Relaxed structures from a DFT study of Sb on Hf's site at the I2 stacking fault on (0001) in Hf (P63/mmc)

They can include metastable forms and reference structures, such as a clean host or a free molecule. Learned potentials proposed many of the starting structures, and made any amorphous part.

A guest at one site (Hf119Sb), relaxed in r2SCAN:
120
Lattice="9.5955 -5.54 0 0 11.08 0 -1.5993 -0.9233 25.3368" pbc="T T T"
Hf 6.399 -3.694 2.47
Hf 1.598 -0.922 2.476
Hf 4.799 -0.919 2.476
Hf 7.993 -0.925 2.476
Hf 0 1.845 2.476
Hf 3.197 1.846 2.469
Hf 6.401 1.844 2.475
Hf 1.603 4.616 2.476
Hf 4.798 4.621 2.475
Hf 7.998 4.618 2.477
Hf 0.001 7.389 2.47
Hf 3.196 7.385 2.476
Hf 4.789 -2.766 4.988
Hf 7.995 -2.771 4.999
Hf 0 0 5.027
Hf 3.198 0 5
Hf 6.396 -0.001 5.003
Hf 1.599 2.769 5
Hf 4.806 2.775 4.988
Hf 7.996 2.769 5
Hf -0.001 5.53 4.988
Hf 3.198 5.54 5.003
Hf 6.396 5.54 5
Hf 1.598 8.31 4.999
Hf 6.359 -3.671 7.499
Hf 1.582 -0.914 7.526
Hf 4.783 -0.915 7.53
Hf 7.997 -0.94 7.529
Hf 0 1.827 7.526
Hf 3.238 1.869 7.499
Hf 6.412 1.856 7.529
Hf 1.599 4.6 7.53
Hf 4.814 4.625 7.529
Hf 8.013 4.626 7.525
Hf 0 7.343 7.499
Hf 3.184 7.395 7.529
Hf 4.797 -2.771 10.078
Hf 7.992 -2.781 10.066
Sb 0 0 10.111
Hf 3.188 0.005 10.067
Hf 6.396 -0.001 10.07
Hf 1.599 2.758 10.067
Hf 4.796 2.769 10.078
Hf 8.007 2.775 10.066
Hf -0.001 5.54 10.078
Hf 3.198 5.54 10.07
Hf 6.407 5.547 10.066
Hf 1.588 8.312 10.066
Hf 7.995 -4.615 12.645
Hf 6.423 -1.852 12.634
Hf 1.604 0.926 12.645
Hf 4.78 0.907 12.634
Hf 7.992 0.949 12.634
Hf 3.175 3.687 12.634
Hf 4.817 6.447 12.634
Hf 1.608 6.488 12.634
Hf 0.001 9.231 12.645
Hf 3.25 -1.873 12.673
Hf 6.35 3.666 12.673
Hf 0.002 3.751 12.673
Hf 6.41 -3.702 15.165
Hf 1.596 -0.922 15.166
Hf 4.806 -0.927 15.189
Hf 7.995 -0.915 15.189
Hf 0 1.843 15.166
Hf 3.185 1.839 15.167
Hf 6.39 1.84 15.188
Hf 1.6 4.625 15.189
Hf 4.788 4.613 15.188
Hf 7.999 4.618 15.166
Hf -0.001 7.402 15.165
Hf 3.206 7.382 15.189
Hf 7.999 -4.617 17.714
Hf 3.197 -1.844 17.724
Hf 6.397 -1.848 17.717
Hf 1.599 0.923 17.713
Hf 4.798 0.925 17.717
Hf 7.999 0.925 17.717
Hf 0.002 3.691 17.724
Hf 3.2 3.693 17.717
Hf 6.4 3.695 17.724
Hf 1.598 6.464 17.717
Hf 4.8 6.465 17.717
Hf 0.001 9.236 17.714
Hf 6.396 -3.694 20.233
Hf 1.598 -0.923 20.238
Hf 4.797 -0.924 20.236
Hf 7.996 -0.924 20.234
Hf -0.001 1.845 20.238
Hf 3.197 1.846 20.232
Hf 6.396 1.846 20.235
Hf 1.598 4.616 20.236
Hf 4.797 4.616 20.235
Hf 7.996 4.616 20.236
Hf -0.001 7.386 20.233
Hf 3.197 7.387 20.234
Hf 7.996 -4.617 22.763
Hf 3.2 -1.847 22.766
Hf 6.398 -1.846 22.764
Hf 1.601 0.924 22.762
Hf 4.798 0.923 22.764
Hf 7.997 0.923 22.763
Hf 0 3.695 22.766
Hf 3.199 3.694 22.764
Hf 6.397 3.693 22.767
Hf 1.6 6.464 22.764
Hf 4.797 6.464 22.763
Hf 0 9.233 22.763
Hf 6.396 -3.694 25.284
Hf 1.599 -0.924 25.286
Hf 4.797 -0.924 25.285
Hf 7.995 -0.924 25.284
Hf -0.001 1.846 25.286
Hf 3.199 1.847 25.284
Hf 6.396 1.846 25.285
Hf 1.598 4.616 25.285
Hf 4.796 4.616 25.285
Hf 7.996 4.616 25.285
Hf -0.001 7.386 25.284
Hf 3.198 7.386 25.284

A guest at one site (Hf119Sb), relaxed in r2SCAN:
120
Lattice="9.5955 -5.54 0 0 11.08 0 -1.5993 -0.9233 25.3368" pbc="T T T"
Hf 6.399 -3.692 2.48
Hf 1.606 -0.917 2.478
Hf 4.794 -0.917 2.477
Hf 8.007 -0.928 2.475
Hf 0.009 1.849 2.478
Hf 3.199 1.847 2.505
Hf 6.392 1.849 2.478
Hf 1.603 4.61 2.477
Hf 4.797 4.611 2.478
Hf 7.988 4.612 2.474
Hf 0.002 7.388 2.48
Hf 3.2 7.398 2.475
Hf 8.017 -2.789 4.991
Hf 4.803 -2.743 4.989
Hf -0.044 -0.025 4.977
Hf 3.198 0.015 4.997
Hf 6.438 -0.025 4.978
Hf 1.612 2.762 4.997
Hf 4.783 2.762 4.997
Hf 7.974 2.751 4.99
Hf 0.026 5.531 4.989
Hf 6.37 5.53 4.99
Hf 3.198 5.588 4.978
Hf 1.594 8.338 4.991
Hf 6.398 -3.692 7.521
Hf 1.564 -0.903 7.523
Hf 4.834 -0.904 7.522
Hf 8.04 -0.948 7.53
Hf 0 1.806 7.523
Hf 6.398 1.806 7.522
Hf 1.634 4.639 7.522
Hf 4.764 4.638 7.522
Hf 7.954 4.592 7.53
Hf 0.001 7.387 7.521
Hf 3.199 7.437 7.53
Sb 3.198 1.846 7.568
Hf 8.012 -2.794 10.081
Hf 4.808 -2.744 10.081
Hf -0.055 -0.032 10.094
Hf 3.198 -0.004 10.081
Hf 6.45 -0.032 10.094
Hf 7.977 2.746 10.08
Hf 1.596 2.771 10.081
Hf 4.8 2.771 10.081
Hf 0.028 5.536 10.081
Hf 6.366 5.535 10.08
Hf 3.198 5.601 10.094
Hf 1.586 8.336 10.081
Hf 7.988 -4.62 12.648
Hf 6.404 -1.851 12.649
Hf 3.198 -1.832 12.617
Hf 1.6 0.924 12.612
Hf 4.796 0.924 12.611
Hf 8.003 0.919 12.648
Hf 0.013 3.686 12.617
Hf 3.199 3.692 12.611
Hf 6.386 3.687 12.617
Hf 1.6 6.472 12.649
Hf 4.798 6.471 12.648
Hf -0.007 9.228 12.648
Hf 6.396 -3.694 15.196
Hf 1.599 -0.922 15.179
Hf 4.795 -0.922 15.178
Hf 8 -0.927 15.188
Hf 0.001 1.846 15.179
Hf 3.197 1.846 15.167
Hf 6.393 1.846 15.179
Hf 1.599 4.614 15.178
Hf 4.795 4.614 15.179
Hf 7.99 4.613 15.188
Hf -0.001 7.386 15.196
Hf 3.197 7.392 15.188
Hf 7.999 -4.617 17.718
Hf 3.199 -1.846 17.714
Hf 6.397 -1.845 17.718
Hf 1.601 0.924 17.711
Hf 4.798 0.925 17.712
Hf 7.995 0.924 17.719
Hf 0.001 3.693 17.714
Hf 3.2 3.693 17.712
Hf 6.398 3.694 17.714
Hf 1.601 6.463 17.718
Hf 4.797 6.462 17.719
Hf 0.001 9.236 17.718
Hf 6.396 -3.693 20.238
Hf 1.599 -0.923 20.235
Hf 4.797 -0.923 20.234
Hf 7.996 -0.925 20.237
Hf 0 1.846 20.235
Hf 3.198 1.846 20.234
Hf 6.395 1.846 20.235
Hf 1.599 4.615 20.234
Hf 4.796 4.615 20.235
Hf 7.994 4.616 20.237
Hf 0 7.386 20.238
Hf 3.197 7.387 20.237
Hf 7.998 -4.615 22.765
Hf 3.199 -1.846 22.764
Hf 6.397 -1.846 22.765
Hf 1.6 0.924 22.762
Hf 4.799 0.925 22.764
Hf 7.997 0.925 22.765
Hf 0.001 3.693 22.764
Hf 3.2 3.694 22.764
Hf 6.399 3.694 22.765
Hf 1.6 6.463 22.765
Hf 4.8 6.463 22.765
Hf 0.002 9.234 22.765
Hf 6.397 -3.696 25.285
Hf 1.599 -0.92 25.285
Hf 4.796 -0.923 25.283
Hf 7.998 -0.922 25.284
Hf 0.003 1.845 25.285
Hf 3.196 1.845 25.286
Hf 6.397 1.844 25.284
Hf 1.599 4.615 25.283
Hf 4.795 4.618 25.284
Hf 7.997 4.617 25.283
Hf -0.002 7.388 25.285
Hf 3.2 7.387 25.284

A guest at one site (Hf119Sb), relaxed in r2SCAN:
120
Lattice="9.5955 -5.54 0 0 11.08 0 -1.5993 -0.9233 25.3368" pbc="T T T"
Hf 6.397 -3.692 2.475
Hf 1.58 -0.888 2.474
Hf 4.818 -0.889 2.474
Hf 8.023 -0.938 2.474
Hf 0.021 1.812 2.474
Sb 3.198 1.846 2.473
Hf 6.376 1.812 2.474
Hf 1.64 4.617 2.474
Hf 4.757 4.616 2.474
Hf 7.97 4.602 2.474
Hf 0.001 7.386 2.475
Hf 3.199 7.417 2.474
Hf 8.022 -2.788 4.991
Hf 4.798 -2.739 4.992
Hf -0.043 -0.025 5.012
Hf 3.197 0.015 5.004
Hf 6.437 -0.024 5.012
Hf 1.611 2.761 5.004
Hf 4.784 2.762 5.004
Hf 7.968 2.751 4.991
Hf 0.027 5.525 4.992
Hf 6.366 5.525 4.991
Hf 3.197 5.586 5.012
Hf 1.596 8.341 4.991
Hf 6.398 -3.693 7.517
Hf 1.604 -0.918 7.525
Hf 4.794 -0.918 7.526
Hf 8.007 -0.928 7.527
Hf 0.007 1.848 7.525
Hf 3.2 1.847 7.505
Hf 6.393 1.848 7.526
Hf 1.602 4.611 7.526
Hf 4.797 4.612 7.526
Hf 7.987 4.611 7.527
Hf 0.001 7.387 7.517
Hf 3.199 7.399 7.527
Hf 4.8 -2.775 10.071
Hf 7.99 -2.771 10.071
Hf 0 0 10.077
Hf 3.199 0.002 10.075
Hf 6.396 0 10.076
Hf 1.601 2.769 10.075
Hf 4.795 2.769 10.075
Hf 8.001 2.769 10.071
Hf -0.003 5.544 10.071
Hf 3.198 5.539 10.076
Hf 6.398 5.544 10.071
Hf 1.596 8.305 10.071
Hf 7.997 -4.616 12.638
Hf 3.199 -1.847 12.637
Hf 6.398 -1.846 12.638
Hf 1.599 0.923 12.64
Hf 4.799 0.924 12.641
Hf 7.996 0.924 12.638
Hf 0 3.694 12.637
Hf 3.199 3.694 12.641
Hf 6.399 3.695 12.638
Hf 1.6 6.464 12.638
Hf 4.798 6.463 12.638
Hf 0.001 9.233 12.638
Hf 6.396 -3.694 15.183
Hf 1.599 -0.925 15.183
Hf 4.796 -0.925 15.181
Hf 7.995 -0.924 15.182
Hf -0.002 1.848 15.183
Hf 3.198 1.846 15.185
Hf 6.397 1.847 15.183
Hf 1.597 4.616 15.181
Hf 4.798 4.616 15.183
Hf 7.996 4.617 15.183
Hf -0.001 7.386 15.183
Hf 3.197 7.385 15.182
Hf 7.997 -4.615 17.719
Hf 3.2 -1.847 17.719
Hf 6.399 -1.846 17.719
Hf 1.6 0.924 17.716
Hf 4.8 0.924 17.72
Hf 7.998 0.924 17.719
Hf 0.001 3.694 17.719
Hf 3.2 3.695 17.72
Hf 6.398 3.694 17.719
Hf 1.601 6.465 17.719
Hf 4.8 6.464 17.719
Hf 0.001 9.233 17.719
Hf 6.395 -3.695 20.238
Hf 1.598 -0.923 20.235
Hf 4.796 -0.924 20.235
Hf 7.996 -0.922 20.238
Hf 0 1.846 20.235
Hf 3.196 1.845 20.235
Hf 6.398 1.845 20.238
Hf 1.598 4.615 20.235
Hf 4.797 4.618 20.238
Hf 7.996 4.617 20.235
Hf -0.003 7.385 20.238
Hf 3.2 7.385 20.238
Hf 8.003 -4.615 22.766
Hf 6.41 -1.852 22.767
Hf 3.196 -1.841 22.766
Hf 1.6 0.923 22.786
Hf 4.794 0.924 22.766
Hf 7.998 0.924 22.776
Hf 0.004 3.688 22.766
Hf 3.197 3.69 22.766
Hf 6.386 3.687 22.767
Hf 1.601 6.477 22.767
Hf 4.799 6.464 22.776
Hf 0.005 9.239 22.766
Hf 3.202 -3.659 25.286
Hf 6.425 -3.714 25.287
Hf 1.598 -0.908 25.274
Hf 4.836 -0.947 25.265
Hf 0.013 1.838 25.274
Hf 3.184 1.839 25.273
Hf 6.368 1.826 25.287
Hf -1.568 4.602 25.286
Hf 4.765 4.602 25.287
Hf 7.955 4.593 25.265
Hf 1.598 4.662 25.265
Hf -0.004 7.421 25.287

A guest at one site (Hf119Sb), relaxed in r2SCAN:
120
Lattice="9.5955 -5.54 0 0 11.08 0 -1.5993 -0.9233 25.3368" pbc="T T T"
Hf 6.358 -3.67 2.493
Hf 7.994 -0.956 2.472
Hf 1.588 -0.916 2.485
Hf 4.771 -0.904 2.471
Hf 0.001 1.833 2.485
Hf 3.24 1.871 2.494
Hf 6.428 1.861 2.471
Hf 1.603 4.584 2.471
Hf 4.826 4.636 2.471
Hf 8.009 4.624 2.486
Hf 0.001 7.341 2.493
Hf 3.169 7.401 2.472
Hf 4.784 -2.764 4.991
Hf 7.997 -2.775 4.99
Hf 0 0 4.97
Hf 3.193 -0.001 4.99
Hf 6.395 -0.001 4.982
Hf 1.596 2.765 4.99
Hf 4.809 2.777 4.991
Hf 7.997 2.772 4.99
Hf -0.001 5.525 4.991
Hf 3.197 5.539 4.982
Hf 6.4 5.54 4.99
Hf 1.596 8.313 4.99
Hf 6.398 -3.693 7.531
Hf 1.6 -0.923 7.529
Hf 4.801 -0.921 7.528
Hf 7.994 -0.922 7.528
Hf 0.001 1.847 7.529
Hf 3.198 1.846 7.53
Hf 6.398 1.844 7.528
Hf 1.603 4.618 7.528
Hf 4.796 4.619 7.528
Hf 7.997 4.617 7.529
Hf 0.001 7.388 7.531
Hf 3.199 7.384 7.528
Hf 4.799 -2.771 10.073
Hf 7.996 -2.771 10.071
Hf -0.001 0 10.073
Hf 3.199 -0.001 10.071
Hf 6.397 -0.001 10.073
Hf 1.599 2.77 10.071
Hf 4.793 2.767 10.072
Hf 7.995 2.769 10.071
Hf -0.001 5.542 10.073
Hf 3.198 5.54 10.073
Hf 6.395 5.539 10.071
Hf 1.599 8.31 10.071
Hf 7.997 -4.617 12.639
Hf 3.2 -1.847 12.639
Hf 6.397 -1.846 12.639
Hf 1.599 0.923 12.637
Hf 4.798 0.924 12.639
Hf 7.997 0.924 12.638
Hf 0 3.695 12.639
Hf 3.199 3.693 12.639
Hf 6.398 3.694 12.64
Hf 1.6 6.463 12.639
Hf 4.799 6.464 12.638
Hf 0 9.234 12.639
Hf 6.396 -3.694 15.184
Hf 1.599 -0.924 15.184
Hf 4.797 -0.924 15.184
Hf 7.995 -0.924 15.184
Hf 0 1.847 15.184
Hf 3.198 1.846 15.184
Hf 6.395 1.845 15.184
Hf 1.598 4.616 15.184
Hf 4.795 4.615 15.184
Hf 7.995 4.616 15.18
Hf -0.001 7.386 15.184
Hf 3.197 7.386 15.184
Hf 7.997 -4.618 17.718
Hf 3.201 -1.844 17.72
Hf 6.396 -1.846 17.72
Hf 1.6 0.924 17.717
Hf 4.8 0.921 17.72
Hf 7.997 0.925 17.717
Hf 0.003 3.694 17.72
Hf 3.198 3.696 17.72
Hf 6.399 3.695 17.717
Hf 1.599 6.462 17.72
Hf 4.799 6.463 17.717
Hf 0 9.235 17.718
Hf 6.4 -3.699 20.239
Hf 1.592 -0.924 20.24
Hf 4.797 -0.924 20.248
Hf 7.995 -0.937 20.239
Hf -0.005 1.841 20.24
Hf 3.209 1.853 20.239
Hf 6.398 1.851 20.239
Hf 1.598 4.616 20.248
Hf 4.802 4.616 20.239
Hf -0.004 7.392 20.239
Hf 3.186 7.393 20.239
Hf 7.996 4.616 20.258
Hf 1.641 0.948 22.746
Hf 7.997 0.878 22.746
Hf 4.759 6.487 22.746
Hf 7.998 -4.633 22.754
Hf 6.395 -1.881 22.767
Hf 3.171 -1.826 22.767
Hf 4.831 0.939 22.767
Hf 0.004 3.66 22.767
Hf 3.229 3.714 22.767
Hf 6.412 3.702 22.754
Hf 1.569 6.478 22.767
Hf -0.013 9.243 22.754
Hf 6.377 -3.729 25.284
Hf 7.996 -0.953 25.283
Hf 1.577 -0.888 25.284
Hf 4.798 -0.924 25.283
Hf 0.02 1.81 25.284
Hf 6.438 1.848 25.284
Hf 3.224 1.861 25.283
Hf 1.599 4.617 25.283
Sb 7.997 4.617 25.288
Hf 4.82 4.652 25.284
Hf -0.041 7.387 25.284
Hf 3.172 7.401 25.283
